Relaxed structures from a DFT study of these cases:
- tetrakis(dimethylamido)molybdenum adsorbed on a full inhibitor layer of acetic acid (bound by AcOH → C2H3O2* + ½ H2; 5.6 per nm²) on bare TiN(100)
- the reaction Mo(NMe2)4 → C8H23MoN4* + H* (by C-H scission, on the surface's metal atoms; Mo(NMe2)4 = tetrakis(dimethylamido)molybdenum) at a full inhibitor layer of acetic acid (bound by AcOH → C2H3O2* + ½ H2; 5.6 per nm²) on bare TiN(100)
- the reaction [C2H3O2]* + Mo(NMe2)4 → NMe2* + [C2H3O2]Mo(NMe2)3* (Mo(NMe2)4 = tetrakis(dimethylamido)molybdenum) at a full inhibitor layer of acetic acid (bound by AcOH → C2H3O2* + ½ H2; 5.6 per nm²) on bare TiN(100)
- tetrakis(dimethylamido)molybdenum adsorbed on a full inhibitor layer of acetic acid (bound by AcOH → C2H3O2* + ½ H2; 5.6 per nm²), less one molecule per cell, on bare TiN(100)

They can include metastable forms and reference structures, such as a clean host or a free molecule. Learned potentials proposed many of the starting structures, and made any amorphous part.

A slab (C28H54MoN84O20Ti80), relaxed in r2SCAN+rVV10 with the first 80 atoms held:
267
Lattice="13.3585 0 0 0 13.3585 0 0 0 30" pbc="T T F"
N 0 0 6
N 6.679 0 6
Ti 4.676 0.668 6
Ti 11.355 0.668 6
N 2.672 1.336 6
N 9.351 1.336 6
Ti 0.668 2.004 6
Ti 7.347 2.004 6
N 5.343 2.672 6
N 12.023 2.672 6
Ti 3.34 3.34 6
Ti 10.019 3.34 6
N 1.336 4.008 6
N 8.015 4.008 6
Ti 6.011 4.676 6
Ti 12.691 4.676 6
N 4.008 5.343 6
N 10.687 5.343 6
Ti 2.004 6.011 6
Ti 8.683 6.011 6
N 0 6.679 6
N 6.679 6.679 6
Ti 4.676 7.347 6
Ti 11.355 7.347 6
N 2.672 8.015 6
N 9.351 8.015 6
Ti 0.668 8.683 6
Ti 7.347 8.683 6
N 5.343 9.351 6
N 12.023 9.351 6
Ti 3.34 10.019 6
Ti 10.019 10.019 6
N 1.336 10.687 6
N 8.015 10.687 6
Ti 6.011 11.355 6
Ti 12.691 11.355 6
N 4.008 12.023 6
N 10.687 12.023 6
Ti 2.004 12.691 6
Ti 8.683 12.691 6
Ti 0 0 8.112
Ti 6.679 0 8.112
N 4.676 0.668 8.112
N 11.355 0.668 8.112
Ti 2.672 1.336 8.112
Ti 9.351 1.336 8.112
N 0.668 2.004 8.112
N 7.347 2.004 8.112
Ti 5.343 2.672 8.112
Ti 12.023 2.672 8.112
N 3.34 3.34 8.112
N 10.019 3.34 8.112
Ti 1.336 4.008 8.112
Ti 8.015 4.008 8.112
N 6.011 4.676 8.112
N 12.691 4.676 8.112
Ti 4.008 5.343 8.112
Ti 10.687 5.343 8.112
N 2.004 6.011 8.112
N 8.683 6.011 8.112
Ti 0 6.679 8.112
Ti 6.679 6.679 8.112
N 4.676 7.347 8.112
N 11.355 7.347 8.112
Ti 2.672 8.015 8.112
Ti 9.351 8.015 8.112
N 0.668 8.683 8.112
N 7.347 8.683 8.112
Ti 5.343 9.351 8.112
Ti 12.023 9.351 8.112
N 3.34 10.019 8.112
N 10.019 10.019 8.112
Ti 1.336 10.687 8.112
Ti 8.015 10.687 8.112
N 6.011 11.355 8.112
N 12.691 11.355 8.112
Ti 4.008 12.023 8.112
Ti 10.687 12.023 8.112
N 2.004 12.691 8.112
N 8.683 12.691 8.112
Ti 4.678 0.673 10.223
Ti 11.354 0.663 10.231
Ti 0.659 2.009 10.228
Ti 7.358 1.993 10.222
N 5.348 2.671 10.249
Ti 3.339 3.345 10.224
Ti 10.025 3.339 10.229
N 8.017 4.002 10.25
Ti 6.012 4.674 10.207
N 4.006 5.348 10.249
Ti 1.997 6.011 10.23
Ti 8.685 6.005 10.223
N 6.675 6.679 10.246
Ti 11.365 7.342 10.228
Ti 4.664 7.357 10.22
Ti 0.668 8.687 10.23
Ti 7.345 8.68 10.221
Ti 3.34 10.026 10.232
Ti 10.013 10.01 10.222
Ti 6.011 11.355 10.217
Ti 12.691 11.355 10.219
Ti 2.01 12.701 10.221
Ti 8.682 12.684 10.234
N 0.002 0.001 10.255
N 2.671 1.344 10.255
N 9.356 1.331 10.259
N 12.021 2.672 10.266
N 1.333 4.008 10.263
Ti 12.691 4.676 10.253
N 10.69 5.343 10.263
N 0.003 6.679 10.267
N 2.667 8.02 10.257
N 9.352 8.007 10.253
N 5.342 9.353 10.254
N 12.021 9.35 10.255
N 1.339 10.692 10.255
N 8.014 10.684 10.254
N 4.009 12.027 10.253
N 10.683 12.017 10.256
N 6.681 13.356 10.256
N 6.012 4.675 12.236
N 6.011 11.355 12.248
N 12.69 11.354 12.25
N 11.366 0.631 12.297
N 4.669 0.704 12.284
N 0.646 1.992 12.299
N 7.364 1.974 12.29
N 3.372 3.358 12.291
N 10.006 3.358 12.295
Ti 8.013 4.003 12.35
Ti 4.01 5.348 12.348
N 2.018 5.993 12.296
N 8.65 5.993 12.286
Ti 6.666 6.672 12.342
N 4.66 7.377 12.286
N 11.378 7.358 12.298
N 7.353 8.648 12.281
N 0.657 8.719 12.298
N 9.99 9.993 12.287
N 2.032 12.716 12.287
Ti 9.354 1.318 12.372
Ti 2.679 1.356 12.363
Ti 5.359 2.681 12.351
Ti 12.009 2.671 12.386
Ti 1.33 4 12.379
N 12.691 4.676 12.399
Ti 10.694 5.352 12.379
Ti 0.016 6.681 12.391
Ti 2.669 8.033 12.368
Ti 9.346 7.998 12.358
Ti 5.338 9.358 12.363
Ti 12.023 9.357 12.362
N 3.343 10.032 12.36
Ti 1.342 10.704 12.363
Ti 8.007 10.67 12.363
Ti 4.012 12.038 12.362
Ti 10.681 12.003 12.365
N 8.679 12.677 12.362
Ti 0.002 13.352 12.362
Ti 6.682 13.35 12.367
O 9.686 1.433 14.386
O 2.602 1.698 14.391
O 11.705 2.423 14.407
O 5.701 2.808 14.395
O 1.59 3.707 14.398
O 7.714 3.812 14.373
O 4.319 5.535 14.365
O 10.406 5.639 14.397
O 6.331 6.543 14.38
O 0.334 6.92 14.414
O 9.408 7.655 14.384
O 2.349 7.917 14.388
O 5.687 9.481 14.384
O 11.813 9.645 14.384
O 7.716 10.45 14.384
O 1.207 11.042 14.387
O 10.793 11.649 14.394
O 4.294 12.256 14.378
O 0.194 13.049 14.382
O 6.322 13.227 14.392
C 5.279 6.122 14.941
C 9.724 6.557 14.931
C 10.745 1.819 14.962
C 2.231 2.772 14.951
C 6.762 3.213 14.951
C 1.301 7.518 14.97
C 6.732 9.9 14.957
C 11.194 10.59 14.954
C 0.764 12.077 14.957
C 5.269 12.816 14.957
H 8.095 6.147 16.148
H 12.866 5.41 16.325
C 9.164 6.31 16.299
C 10.855 1.522 16.431
C 6.942 2.924 16.414
C 2.649 2.964 16.38
H 3.727 3.152 16.36
C 5.119 6.364 16.412
C 1.175 7.806 16.44
C 6.831 9.706 16.444
C 10.873 10.408 16.41
C 0.953 12.187 16.444
C 5.14 13.033 16.438
H 7.505 1.988 16.476
H 4.456 7.228 16.514
H 9.975 9.783 16.45
H 10.436 0.535 16.625
H 4.596 0.614 16.573
H 0.265 8.392 16.585
H 7.395 8.784 16.608
H 1.812 12.844 16.608
H 11.893 1.577 16.749
H 2.141 3.813 16.831
H 11.576 4.318 16.806
H 9.605 5.428 16.753
H 2.037 8.367 16.794
H 5.986 2.787 16.917
H 7.529 3.707 16.892
H 4.632 5.512 16.882
H 6.067 6.59 16.896
H 9.294 7.185 16.937
H 5.845 9.595 16.889
H 11.677 9.88 16.922
H 7.382 10.528 16.9
H 1.164 11.215 16.884
H 10.658 11.36 16.889
H 4.557 12.232 16.89
H 0.08 12.65 16.904
H 6.117 13.125 16.907
H 2.474 2.057 16.959
H 10.27 2.256 16.991
H 13.255 3.804 16.974
H 1.064 6.879 17.006
C 12.584 4.657 17.072
H 11.871 7.058 17.814
H 0.755 1.278 18.381
N 12.615 5.173 18.436
H 3.112 6.624 18.397
H 10.691 6.031 18.644
C 11.747 6.326 18.623
H 3.153 4.869 18.672
H 12.681 2.193 18.876
C 0.285 1.81 19.22
C 3.105 5.841 19.166
H 2.966 1.902 19.481
H 11.969 6.821 19.573
N 1.121 2.906 19.678
H 4.021 5.964 19.764
H 1.747 8.029 19.849
Mo 0.421 4.694 19.898
H 0.103 1.073 20.016
N 1.924 5.918 20.005
C 2.371 2.425 20.244
H 2.959 3.262 20.621
C 1.798 7.235 20.609
H 10.944 4.302 20.665
H 2.203 1.716 21.067
H 0.895 7.284 21.222
H 2.66 7.455 21.254
N 12.778 4.785 21.56
C 11.381 4.399 21.661
H 11.255 3.442 22.188
H 10.804 5.154 22.213
H 1.101 5.151 22.755
C 0.048 4.884 22.865
H 13.346 3.94 23.425
H 12.921 5.658 23.477

A slab (C28H54MoN84O20Ti80), relaxed in r2SCAN+rVV10 with the first 80 atoms held:
267
Lattice="13.3585 0 0 0 13.3585 0 0 0 30" pbc="T T F"
N 0 0 6
N 6.679 0 6
Ti 4.676 0.668 6
Ti 11.355 0.668 6
N 2.672 1.336 6
N 9.351 1.336 6
Ti 0.668 2.004 6
Ti 7.347 2.004 6
N 5.343 2.672 6
N 12.023 2.672 6
Ti 3.34 3.34 6
Ti 10.019 3.34 6
N 1.336 4.008 6
N 8.015 4.008 6
Ti 6.011 4.676 6
Ti 12.691 4.676 6
N 4.008 5.343 6
N 10.687 5.343 6
Ti 2.004 6.011 6
Ti 8.683 6.011 6
N 0 6.679 6
N 6.679 6.679 6
Ti 4.676 7.347 6
Ti 11.355 7.347 6
N 2.672 8.015 6
N 9.351 8.015 6
Ti 0.668 8.683 6
Ti 7.347 8.683 6
N 5.343 9.351 6
N 12.023 9.351 6
Ti 3.34 10.019 6
Ti 10.019 10.019 6
N 1.336 10.687 6
N 8.015 10.687 6
Ti 6.011 11.355 6
Ti 12.691 11.355 6
N 4.008 12.023 6
N 10.687 12.023 6
Ti 2.004 12.691 6
Ti 8.683 12.691 6
Ti 0 0 8.112
Ti 6.679 0 8.112
N 4.676 0.668 8.112
N 11.355 0.668 8.112
Ti 2.672 1.336 8.112
Ti 9.351 1.336 8.112
N 0.668 2.004 8.112
N 7.347 2.004 8.112
Ti 5.343 2.672 8.112
Ti 12.023 2.672 8.112
N 3.34 3.34 8.112
N 10.019 3.34 8.112
Ti 1.336 4.008 8.112
Ti 8.015 4.008 8.112
N 6.011 4.676 8.112
N 12.691 4.676 8.112
Ti 4.008 5.343 8.112
Ti 10.687 5.343 8.112
N 2.004 6.011 8.112
N 8.683 6.011 8.112
Ti 0 6.679 8.112
Ti 6.679 6.679 8.112
N 4.676 7.347 8.112
N 11.355 7.347 8.112
Ti 2.672 8.015 8.112
Ti 9.351 8.015 8.112
N 0.668 8.683 8.112
N 7.347 8.683 8.112
Ti 5.343 9.351 8.112
Ti 12.023 9.351 8.112
N 3.34 10.019 8.112
N 10.019 10.019 8.112
Ti 1.336 10.687 8.112
Ti 8.015 10.687 8.112
N 6.011 11.355 8.112
N 12.691 11.355 8.112
Ti 4.008 12.023 8.112
Ti 10.687 12.023 8.112
N 2.004 12.691 8.112
N 8.683 12.691 8.112
Ti 4.678 0.673 10.223
Ti 11.354 0.663 10.231
Ti 0.659 2.008 10.228
Ti 7.358 1.993 10.222
N 5.348 2.672 10.25
Ti 3.339 3.345 10.224
Ti 10.025 3.339 10.229
N 8.017 4.002 10.25
Ti 6.011 4.675 10.207
N 4.006 5.348 10.249
Ti 1.997 6.011 10.229
Ti 8.685 6.005 10.223
N 6.675 6.679 10.246
Ti 11.365 7.342 10.227
Ti 4.664 7.357 10.22
Ti 0.668 8.687 10.23
Ti 7.345 8.679 10.221
Ti 3.34 10.025 10.233
Ti 10.013 10.01 10.221
Ti 6.011 11.355 10.217
Ti 12.691 11.355 10.219
Ti 2.01 12.701 10.221
Ti 8.682 12.684 10.234
N 0.002 0.001 10.254
N 2.671 1.344 10.255
N 9.356 1.331 10.259
N 12.021 2.672 10.265
N 1.333 4.008 10.262
Ti 12.69 4.675 10.251
N 10.69 5.343 10.263
N 0.003 6.679 10.266
N 2.667 8.02 10.258
N 9.352 8.007 10.252
N 5.341 9.353 10.254
N 12.021 9.35 10.254
N 1.339 10.692 10.254
N 8.014 10.684 10.254
N 4.009 12.026 10.253
N 10.683 12.017 10.256
N 6.681 13.356 10.256
N 6.012 4.675 12.236
N 6.011 11.355 12.248
N 12.69 11.354 12.249
N 11.366 0.631 12.296
N 4.669 0.704 12.285
N 0.646 1.992 12.299
N 7.364 1.974 12.29
N 3.372 3.359 12.29
N 10.006 3.358 12.295
Ti 8.014 4.003 12.35
Ti 4.01 5.349 12.349
N 2.018 5.993 12.295
N 8.651 5.993 12.287
Ti 6.666 6.672 12.343
N 4.659 7.377 12.287
N 11.378 7.358 12.297
N 7.353 8.648 12.281
N 0.657 8.718 12.298
N 9.99 9.994 12.286
N 2.032 12.716 12.287
Ti 9.354 1.318 12.373
Ti 2.678 1.357 12.364
Ti 5.359 2.681 12.352
Ti 12.009 2.671 12.384
Ti 1.33 4 12.377
N 12.69 4.675 12.395
Ti 10.693 5.352 12.379
Ti 0.013 6.68 12.388
Ti 2.666 8.033 12.371
Ti 9.346 7.998 12.357
Ti 5.338 9.358 12.364
Ti 12.024 9.356 12.36
N 3.342 10.032 12.362
Ti 1.342 10.705 12.363
Ti 8.008 10.67 12.363
Ti 4.012 12.038 12.362
Ti 10.682 12.003 12.366
N 8.679 12.677 12.362
Ti 0.003 13.352 12.362
Ti 6.682 13.35 12.368
O 9.689 1.433 14.386
O 2.6 1.702 14.391
O 11.709 2.422 14.404
O 5.702 2.809 14.395
O 1.588 3.712 14.396
O 7.715 3.814 14.372
O 4.322 5.534 14.366
O 10.415 5.646 14.397
O 6.334 6.541 14.381
O 0.328 6.904 14.408
O 9.413 7.661 14.38
O 2.342 7.903 14.391
O 5.689 9.481 14.385
O 11.812 9.64 14.381
O 7.718 10.45 14.383
O 1.202 11.04 14.384
O 10.796 11.645 14.396
O 4.293 12.256 14.377
O 0.19 13.048 14.382
O 6.32 13.228 14.394
C 5.285 6.115 14.942
C 9.75 6.573 14.936
C 10.752 1.813 14.959
C 2.223 2.773 14.952
C 6.764 3.213 14.95
C 1.303 7.479 14.972
C 6.734 9.901 14.956
C 11.195 10.584 14.953
C 0.748 12.069 14.957
C 5.267 12.815 14.957
H 8.167 6.204 16.234
C 9.245 6.354 16.331
C 10.874 1.488 16.421
C 6.945 2.922 16.413
C 2.618 2.955 16.389
H 3.705 3.075 16.4
C 5.134 6.342 16.417
C 6.834 9.711 16.444
H 9.911 9.872 16.44
C 10.869 10.398 16.408
C 0.907 12.158 16.449
C 5.136 13.03 16.439
H 7.482 1.97 16.471
H 12.723 5.455 16.524
H 4.455 7.192 16.535
C 1.207 7.681 16.459
H 10.604 0.44 16.56
H 4.579 0.603 16.576
H 7.411 8.797 16.612
H 1.797 12.764 16.641
H 0.239 8.132 16.686
H 11.884 1.68 16.772
H 2.15 3.837 16.818
H 9.696 5.474 16.778
H 2.015 8.32 16.811
H 5.989 2.81 16.922
H 7.556 3.69 16.886
H 4.668 5.476 16.884
H 6.082 6.581 16.893
H 9.415 7.237 16.948
H 5.849 9.59 16.888
H 11.619 9.78 16.899
H 7.374 10.542 16.898
H 1.056 11.172 16.884
H 10.753 11.355 16.912
H 4.564 12.221 16.89
H 0.05 12.662 16.893
H 6.112 13.134 16.908
H 2.369 2.067 16.97
H 10.163 2.094 16.988
H 11.549 4.242 17.025
H 1.245 6.714 16.966
H 13.271 3.861 17.079
C 12.541 4.653 17.251
H 11.803 7.015 18.144
H 0.668 1.215 18.361
H 3.15 6.525 18.463
N 12.603 5.113 18.632
H 3.227 4.775 18.747
H 10.642 5.877 18.843
C 11.686 6.213 18.886
H 12.645 2.146 18.96
C 0.257 1.733 19.24
C 3.168 5.748 19.237
H 2.948 1.746 19.364
N 1.146 2.794 19.682
H 4.088 5.893 19.823
H 11.859 6.632 19.881
H 1.784 7.919 19.932
H 0.101 0.976 20.023
Mo 0.492 4.585 20.01
N 1.995 5.81 20.088
C 2.408 2.267 20.168
H 3.041 3.077 20.533
C 1.86 7.127 20.692
H 2.264 1.543 20.984
H 11.082 4.113 20.965
H 0.969 7.165 21.322
H 2.732 7.36 21.319
N 12.963 4.625 21.735
C 11.589 4.198 21.928
H 11.526 3.226 22.44
H 11.036 4.925 22.539
H 1.351 5.025 22.82
C 0.319 4.72 22.996
H 0.328 3.762 23.537
H 13.208 5.463 23.657

A slab (C26H51MoN84O18Ti80), relaxed in r2SCAN+rVV10 with the first 80 atoms held:
260
Lattice="13.3585 0 0 0 13.3585 0 0 0 27.5" pbc="T T F"
N 0 0 6
N 6.679 0 6
Ti 4.676 0.668 6
Ti 11.355 0.668 6
N 2.672 1.336 6
N 9.351 1.336 6
Ti 0.668 2.004 6
Ti 7.347 2.004 6
N 5.343 2.672 6
N 12.023 2.672 6
Ti 3.34 3.34 6
Ti 10.019 3.34 6
N 1.336 4.008 6
N 8.015 4.008 6
Ti 6.011 4.676 6
Ti 12.691 4.676 6
N 4.008 5.343 6
N 10.687 5.343 6
Ti 2.004 6.011 6
Ti 8.683 6.011 6
N 0 6.679 6
N 6.679 6.679 6
Ti 4.676 7.347 6
Ti 11.355 7.347 6
N 2.672 8.015 6
N 9.351 8.015 6
Ti 0.668 8.683 6
Ti 7.347 8.683 6
N 5.343 9.351 6
N 12.023 9.351 6
Ti 3.34 10.019 6
Ti 10.019 10.019 6
N 1.336 10.687 6
N 8.015 10.687 6
Ti 6.011 11.355 6
Ti 12.691 11.355 6
N 4.008 12.023 6
N 10.687 12.023 6
Ti 2.004 12.691 6
Ti 8.683 12.691 6
Ti 0 0 8.112
Ti 6.679 0 8.112
N 4.676 0.668 8.112
N 11.355 0.668 8.112
Ti 2.672 1.336 8.112
Ti 9.351 1.336 8.112
N 0.668 2.004 8.112
N 7.347 2.004 8.112
Ti 5.343 2.672 8.112
Ti 12.023 2.672 8.112
N 3.34 3.34 8.112
N 10.019 3.34 8.112
Ti 1.336 4.008 8.112
Ti 8.015 4.008 8.112
N 6.011 4.676 8.112
N 12.691 4.676 8.112
Ti 4.008 5.343 8.112
Ti 10.687 5.343 8.112
N 2.004 6.011 8.112
N 8.683 6.011 8.112
Ti 0 6.679 8.112
Ti 6.679 6.679 8.112
N 4.676 7.347 8.112
N 11.355 7.347 8.112
Ti 2.672 8.015 8.112
Ti 9.351 8.015 8.112
N 0.668 8.683 8.112
N 7.347 8.683 8.112
Ti 5.343 9.351 8.112
Ti 12.023 9.351 8.112
N 3.34 10.019 8.112
N 10.019 10.019 8.112
Ti 1.336 10.687 8.112
Ti 8.015 10.687 8.112
N 6.011 11.355 8.112
N 12.691 11.355 8.112
Ti 4.008 12.023 8.112
Ti 10.687 12.023 8.112
N 2.004 12.691 8.112
N 8.683 12.691 8.112
Ti 11.367 0.649 10.235
Ti 4.675 0.669 10.219
N 2.675 1.343 10.249
N 9.355 1.332 10.239
Ti 0.675 2.007 10.225
Ti 7.34 2 10.213
N 5.343 2.673 10.244
N 12.021 2.673 10.245
Ti 3.343 3.35 10.221
Ti 10.016 3.362 10.239
Ti 6.019 4.676 10.213
Ti 1.999 6.011 10.231
Ti 8.681 6.002 10.227
Ti 11.359 7.336 10.232
Ti 4.665 7.355 10.225
Ti 0.668 8.686 10.23
Ti 7.345 8.679 10.225
Ti 3.342 10.022 10.236
Ti 10.016 10.017 10.22
Ti 6.011 11.354 10.215
Ti 12.691 11.356 10.218
Ti 2.004 12.698 10.222
Ti 8.676 12.67 10.231
N 0.004 0.002 10.252
N 1.335 4.009 10.265
N 8.015 4.001 10.256
Ti 12.696 4.687 10.253
N 4.008 5.349 10.253
N 10.688 5.346 10.268
N 0.002 6.682 10.264
N 6.675 6.68 10.254
N 2.667 8.019 10.262
N 9.351 8.009 10.252
N 12.021 9.349 10.255
N 5.342 9.352 10.258
N 1.339 10.69 10.256
N 8.013 10.68 10.252
N 4.007 12.024 10.253
N 10.684 12.018 10.253
N 6.68 13.356 10.251
Ti 9.355 1.316 12.225
N 6.013 4.673 12.247
N 6.011 11.356 12.245
N 12.69 11.357 12.246
N 4.671 0.7 12.284
N 0.649 1.996 12.303
N 7.363 1.969 12.286
Ti 5.356 2.672 12.343
Ti 12.015 2.676 12.252
N 3.37 3.357 12.288
N 2.017 5.99 12.298
N 8.651 5.989 12.302
N 4.659 7.377 12.289
N 11.376 7.362 12.297
N 7.353 8.649 12.288
N 0.655 8.718 12.299
N 9.99 10 12.283
N 2.036 12.713 12.28
N 11.353 0.665 12.374
Ti 2.678 1.355 12.351
N 10.014 3.329 12.379
Ti 1.348 3.997 12.382
Ti 8.016 3.985 12.369
N 12.691 4.671 12.389
Ti 4.013 5.347 12.355
Ti 10.674 5.353 12.39
Ti 0.007 6.676 12.382
Ti 6.672 6.663 12.36
Ti 2.66 8.034 12.377
Ti 9.335 8.005 12.352
Ti 5.345 9.357 12.369
Ti 12.018 9.359 12.359
N 3.342 10.029 12.367
Ti 1.342 10.701 12.363
Ti 8.015 10.682 12.36
Ti 4.013 12.04 12.359
Ti 10.682 12.015 12.364
N 8.682 12.687 12.371
Ti 6.677 13.353 12.361
Ti 13.354 13.356 12.356
O 2.614 1.664 14.386
O 5.637 2.837 14.378
O 1.614 3.68 14.425
O 7.677 3.787 14.401
O 4.297 5.563 14.383
O 10.518 5.755 14.425
O 6.31 6.564 14.396
O 0.315 6.86 14.402
O 9.478 7.748 14.37
O 2.328 7.866 14.402
O 5.712 9.493 14.398
O 11.854 9.674 14.386
O 7.735 10.475 14.378
O 1.253 11.05 14.39
O 10.841 11.682 14.386
O 4.306 12.256 14.387
O 0.242 13.055 14.363
O 6.334 13.228 14.388
H 11.367 2.687 14.608
C 5.232 6.2 14.948
C 0.88 12.125 14.937
C 2.205 2.705 14.974
C 6.627 3.358 14.962
C 10.086 6.812 14.966
C 1.323 7.361 14.978
C 6.768 9.902 14.957
C 11.343 10.676 14.962
C 5.294 12.791 14.961
H 12.998 2.101 15.077
H 11.579 1.089 15.362
C 11.942 2.117 15.368
H 9.287 1.438 15.777
H 9.12 13.028 15.772
H 11.947 4.712 15.908
H 2.196 12.911 16.349
C 8.984 0.576 16.377
C 5.014 6.596 16.38
C 10.361 7.031 16.425
H 4.489 7.556 16.352
C 6.914 9.66 16.433
C 1.251 12.36 16.369
C 2.411 2.76 16.465
C 6.559 3.487 16.459
C 1.34 7.317 16.481
H 11.296 7.597 16.477
H 7.365 8.67 16.543
C 11.314 10.671 16.464
C 5.242 12.929 16.458
H 7.912 0.671 16.587
H 0.073 4.03 16.557
H 5.157 0.633 16.697
H 3.29 2.18 16.738
N 11.735 2.754 16.658
C 12.348 4.079 16.706
H 5.54 3.346 16.814
H 2.504 3.792 16.799
H 6.94 4.462 16.755
H 1.808 6.374 16.777
H 10.419 10.125 16.776
H 11.249 11.691 16.842
H 7.21 2.734 16.91
H 4.381 5.872 16.89
H 5.958 6.731 16.903
H 0.326 7.329 16.875
H 9.574 7.635 16.876
H 1.93 8.138 16.883
H 5.946 9.655 16.929
H 12.184 10.151 16.863
H 7.583 10.395 16.878
H 1.4 11.424 16.904
H 4.396 12.387 16.873
H 6.175 12.57 16.895
H 0.505 12.985 16.854
H 1.541 2.313 16.957
H 10.491 6.095 16.956
N 9.77 0.505 17.606
H 9.334 4.306 17.592
H 12.146 4.548 17.673
H 9.214 11.875 18.047
Mo 10.979 1.891 18.203
C 9.228 12.868 18.516
C 9.204 4.272 18.675
H 12.344 12.527 18.729
H 8.194 13.106 18.807
H 8.134 4.139 18.889
H 9.501 5.247 19.09
H 0.597 13.158 19.124
N 10.001 3.203 19.244
N 12.345 1.159 19.387
H 9.837 12.806 19.421
C 12.894 13.177 19.41
H 0.817 2.116 19.883
C 13.129 2.06 20.216
H 12.706 3.067 20.188
H 12.826 12.751 20.422
C 9.741 3.041 20.664
H 8.678 2.841 20.864
H 10.328 2.215 21.066
H 10.01 3.953 21.216
H 13.137 1.726 21.263
